Relaxed surfaces of Ge2GaNi20B6 (Fm-3m)

Miller indices refer to the conventional cell with roughly a = 10.4 Å. A slab's termination, or an adsorbate's site, needn't be the most stable one. Unless it was free, the lattice is the bulk crystal's, which may come from another functional.

A (111) slab (12 B, 2 Ga, 4 Ge and 40 Ni atoms), relaxed in r2SCAN with the first 23 atoms held:
58
Lattice="7.3563 0 0 -3.6781 6.3707 0 0 0 25.1373" pbc="T T F"
Ni -1.754 3.235 10.709
Ni 1.754 3.235 10.709
Ni 0 6.272 10.709
Ni 1.24 0.716 10.972
Ni 6.116 0.716 10.972
Ni 3.678 4.939 10.972
B 0 2.342 11.34
B -1.65 5.2 11.34
B 1.65 5.2 11.34
Ge 3.678 2.124 11.495
Ni 0 4.247 12.141
Ga 0 0 12.996
Ni 2.48 0 12.996
Ni 4.877 0 12.996
Ni -1.24 2.148 12.996
Ni 1.24 2.148 12.996
Ni -2.438 4.223 12.996
Ni 2.438 4.223 12.996
Ni 3.678 2.124 13.852
Ge 0 4.247 14.498
B 2.028 1.171 14.652
B 5.328 1.171 14.652
B 3.678 4.029 14.652
Ga 3.678 2.124 6.74
Ge 0 0 6.996
Ni -1.216 2.119 7.089
Ni 1.216 2.119 7.089
Ni -2.451 4.258 7.089
Ni 2.451 4.258 7.089
Ni -1.235 6.365 7.089
Ni 1.235 6.365 7.089
Ni 0 4.247 7.843
B -1.622 3.311 8.657
B 1.622 3.311 8.657
B 0 6.12 8.657
Ni 2.46 1.42 9.046
Ni 4.897 1.42 9.046
Ni 3.678 3.53 9.046
Ni 0 2.174 9.297
Ni -1.796 5.284 9.297
Ni 1.796 5.284 9.297
Ni 0 1.469 15.036
Ni -2.406 5.636 15.036
Ni 2.406 5.636 15.036
Ni 3.678 0.092 15.291
Ni 1.919 3.139 15.291
Ni 5.438 3.139 15.291
Ni 1.947 1.124 16.704
Ni 5.409 1.124 16.704
Ni 3.678 4.123 16.704
Ge 0 0 17.138
Ni 0 2.83 17.101
Ni -1.228 4.956 17.101
Ni 1.228 4.956 17.101
B 3.678 0.219 17.331
B 2.029 3.076 17.331
B 5.327 3.076 17.331
Ni 3.678 2.124 18.014

A (100) slab (12 B, 2 Ga, 4 Ge and 40 Ni atoms), relaxed in r2SCAN:
58
Lattice="7.3563 0 0 0 7.3563 0 0 0 24.3833" pbc="T T F"
Ge 3.678 0 7.274
B 3.678 3.678 7.588
Ni 1.306 1.252 7.886
Ni 6.05 1.252 7.886
Ni 1.306 6.105 7.886
Ni 6.05 6.105 7.886
Ni 3.678 1.971 8.404
Ni 1.911 3.678 8.351
Ni 5.445 3.678 8.351
Ni 3.678 5.385 8.404
Ga 0 0 9.501
Ni 0 2.495 9.544
Ni 0 4.862 9.544
Ni 2.499 0 9.622
Ni 4.858 0 9.622
B 2.009 2.045 9.579
B 5.348 2.045 9.579
B 2.009 5.311 9.579
B 5.348 5.311 9.579
Ni 3.678 1.926 10.853
Ni 1.914 3.678 10.852
Ni 5.442 3.678 10.852
Ni 3.678 5.43 10.853
Ni 1.229 1.245 11.329
Ni 6.128 1.245 11.329
Ni 1.229 6.111 11.329
Ni 6.128 6.111 11.329
B 3.678 3.678 11.925
Ge 3.678 0 12.182
Ge 0 3.678 12.201
B 0 0 12.458
Ni 2.45 2.433 13.054
Ni 4.907 2.433 13.054
Ni 2.45 4.923 13.054
Ni 4.907 4.923 13.054
Ni 1.764 0 13.531
Ni 5.592 0 13.531
Ni 0 1.752 13.531
Ni 0 5.604 13.531
Ni 3.678 1.183 14.839
B 1.67 1.633 14.805
B 5.687 1.633 14.805
Ni 1.179 3.678 14.761
Ni 6.177 3.678 14.761
B 1.67 5.724 14.805
B 5.687 5.724 14.805
Ni 3.678 6.173 14.839
Ga 3.678 3.678 14.882
Ni 1.767 0 16.032
Ni 5.59 0 16.032
Ni 0 1.707 15.979
Ni 0 5.649 15.979
Ni 2.372 2.426 16.497
Ni 4.984 2.426 16.497
Ni 2.372 4.93 16.497
Ni 4.984 4.93 16.497
B 0 0 16.796
Ge 0 3.678 17.11

A (110) slab (18 B, 3 Ga, 6 Ge and 60 Ni atoms), relaxed in r2SCAN with the first 29 atoms held:
87
Lattice="7.3563 0 0 0 10.4033 0 0 0 23.816" pbc="T T F"
Ni 1.24 1.753 10.71
Ni 6.116 1.753 10.71
Ni 3.678 5.202 10.668
Ni 1.24 8.65 10.71
Ni 6.116 8.65 10.71
B 1.65 5.202 11.12
B 5.706 5.202 11.12
Ni 0 3.962 11.223
Ni 0 6.442 11.223
Ni 3.678 1.24 11.394
Ni 3.678 9.163 11.394
B 2.028 0 11.498
B 5.328 0 11.498
Ni 0 0 11.949
Ni 2.438 3.448 11.908
Ni 4.918 3.448 11.908
Ni 2.438 6.955 11.908
Ni 4.918 6.955 11.908
Ni 1.925 1.24 13.148
Ni 5.432 1.24 13.148
B 3.678 2.333 13.148
Ge 0 2.601 13.148
Ni 1.198 5.202 13.148
Ga 3.678 5.202 13.148
Ni 6.158 5.202 13.148
Ge 0 7.803 13.148
B 3.678 8.07 13.148
Ni 1.925 9.163 13.148
Ni 5.432 9.163 13.148
Ni 0 0 7.111
Ni 2.471 3.497 7.204
Ni 4.885 3.497 7.204
Ni 2.471 6.906 7.204
Ni 4.885 6.906 7.204
B 2.043 0 7.494
B 5.313 0 7.494
Ni 3.678 1.23 7.589
Ni 3.678 9.173 7.589
Ni 0 3.957 7.753
B 1.614 5.202 7.782
B 5.742 5.202 7.782
Ni 0 6.446 7.753
Ni 1.257 1.745 8.173
Ni 6.099 1.745 8.173
Ni 3.678 5.202 8.246
Ni 1.257 8.658 8.173
Ni 6.099 8.658 8.173
B 0 2.868 9.438
B 0 7.535 9.438
Ga 0 0 9.485
Ni 2.476 0 9.495
Ni 4.88 0 9.495
Ge 3.678 2.621 9.464
Ni 1.747 3.964 9.49
Ni 5.609 3.964 9.49
Ni 1.747 6.439 9.49
Ni 5.609 6.439 9.49
Ge 3.678 7.782 9.464
Ni 0 0 14.367
Ni 2.451 3.444 14.402
Ni 4.906 3.444 14.402
Ni 2.451 6.959 14.402
Ni 4.906 6.959 14.402
B 2.022 0 14.796
B 5.334 0 14.796
Ni 3.678 1.225 14.863
Ni 3.678 9.178 14.863
Ni 0 3.972 15
Ni 0 6.431 15
B 1.667 5.202 15.207
B 5.69 5.202 15.207
Ni 1.243 1.757 15.716
Ni 6.113 1.757 15.716
Ni 1.243 8.646 15.716
Ni 6.113 8.646 15.716
Ni 3.678 5.202 15.818
Ge 3.678 2.745 16.632
Ge 3.678 7.658 16.632
Ni 2.464 0 16.728
Ni 4.892 0 16.728
B 0 2.934 16.693
B 0 7.47 16.693
Ni 1.651 3.956 16.783
Ni 5.706 3.956 16.783
Ni 1.651 6.448 16.783
Ni 5.706 6.448 16.783
Ga 0 0 16.903

A (311) slab (24 B, 4 Ga, 8 Ge and 80 Ni atoms), relaxed in r2SCAN:
116
Lattice="7.3563 0 0 -3.6781 12.199 0 0 0 25.7791" pbc="T T F"
Ni 2.429 7.537 7.244
Ni 4.927 7.537 7.244
Ni 3.678 12.063 7.204
Ni 3.678 3.118 7.34
Ni -1.211 11.399 7.276
Ni 1.209 11.4 7.277
B 1.738 3.649 7.447
B 5.618 3.649 7.447
Ge 3.678 9.739 7.377
Ni 1.678 1.677 7.712
Ni 5.677 1.677 7.713
B 0 9.862 7.703
Ga 3.678 5.528 7.768
Ni 0 7.845 7.908
Ni -1.227 5.51 8.074
Ni 1.227 5.51 8.074
Ni 0 3.343 8.328
Ge 3.678 1.026 8.713
B 0 1.232 8.684
Ni -1.713 9.433 8.67
Ni 1.713 9.433 8.67
B -1.624 7.381 9.02
B 1.624 7.381 9.02
Ni 2.435 3.742 9.291
Ni 4.921 3.742 9.291
Ni 3.678 7.809 9.274
Ni -2.412 11.845 9.266
Ni 2.412 11.845 9.266
Ni 0 10.998 9.463
Ni 0 6.68 10.108
Ni 1.229 1.897 10.248
Ni 6.127 1.897 10.248
Ni 2.46 5.941 10.253
Ni 4.897 5.941 10.253
Ni 3.678 9.971 10.275
Ge -0.001 4.35 10.506
B -1.649 10.363 10.498
B 1.649 10.363 10.498
B 3.678 4.331 10.806
Ni 3.678 2.222 10.928
Ni -1.744 8.329 10.871
Ni 1.745 8.329 10.871
Ga 0 0.02 11.349
Ni 2.479 0.01 11.359
Ni 4.877 0.01 11.358
Ni 0 9.914 11.656
Ni 1.938 3.848 11.771
Ni 5.418 3.848 11.771
B 0 7.844 11.84
Ge 3.679 7.748 12.086
B 2.035 1.844 12.169
B 5.321 1.844 12.169
Ni -1.24 6.248 12.314
Ni 1.24 6.248 12.314
Ni 0 2.257 12.368
Ni -2.435 10.344 12.4
Ni 2.436 10.344 12.4
Ni 3.678 5.43 12.527
Ni 3.678 1.224 13.253
Ni 0 4.397 13.411
Ni -1.243 8.509 13.379
Ni 1.242 8.509 13.379
Ni 1.24 0.406 13.466
Ni 6.116 0.406 13.465
B 2.035 4.81 13.61
B 5.321 4.81 13.61
Ge -0.001 11.105 13.694
B 3.678 11.009 13.939
Ni 1.939 2.806 14.008
Ni 5.418 2.806 14.008
Ni 3.678 8.939 14.123
Ga 0 6.634 14.43
Ni 2.479 6.644 14.421
Ni 4.877 6.644 14.421
Ni 3.678 4.432 14.851
Ni -1.934 10.524 14.908
Ni 1.934 10.524 14.908
B 3.678 2.323 14.973
Ge 0.001 2.304 15.273
B -2.029 8.49 15.281
B 2.029 8.49 15.281
Ni 2.46 0.713 15.526
Ni 4.897 0.713 15.526
Ni -1.229 4.757 15.531
Ni 1.229 4.757 15.531
Ni 0 8.882 15.504
Ni 3.678 12.173 15.671
Ni 3.678 7.855 16.316
Ni 2.435 2.912 16.488
Ni 4.921 2.912 16.488
Ni -1.266 7.008 16.513
Ni 1.266 7.008 16.513
Ni 0 11.044 16.505
B -2.054 11.472 16.759
B 2.054 11.472 16.759
B 0 5.422 17.095
Ge 3.679 5.628 17.066
Ni -1.966 9.42 17.109
Ni 1.966 9.42 17.109
Ni 0 3.311 17.451
Ni 1.227 1.144 17.705
Ni 6.129 1.144 17.705
Ni 3.678 11.008 17.871
Ga 3.678 1.126 18.011
Ni 1.679 4.977 18.066
Ni 5.678 4.977 18.067
B 3.678 8.991 18.077
B 1.739 3.005 18.332
B 5.618 3.005 18.332
Ni 3.678 3.536 18.439
Ge 0 9.114 18.403
Ni 2.469 7.453 18.502
Ni 4.889 7.454 18.503
Ni -1.249 11.316 18.535
Ni 1.249 11.316 18.535
Ni 0 6.79 18.575
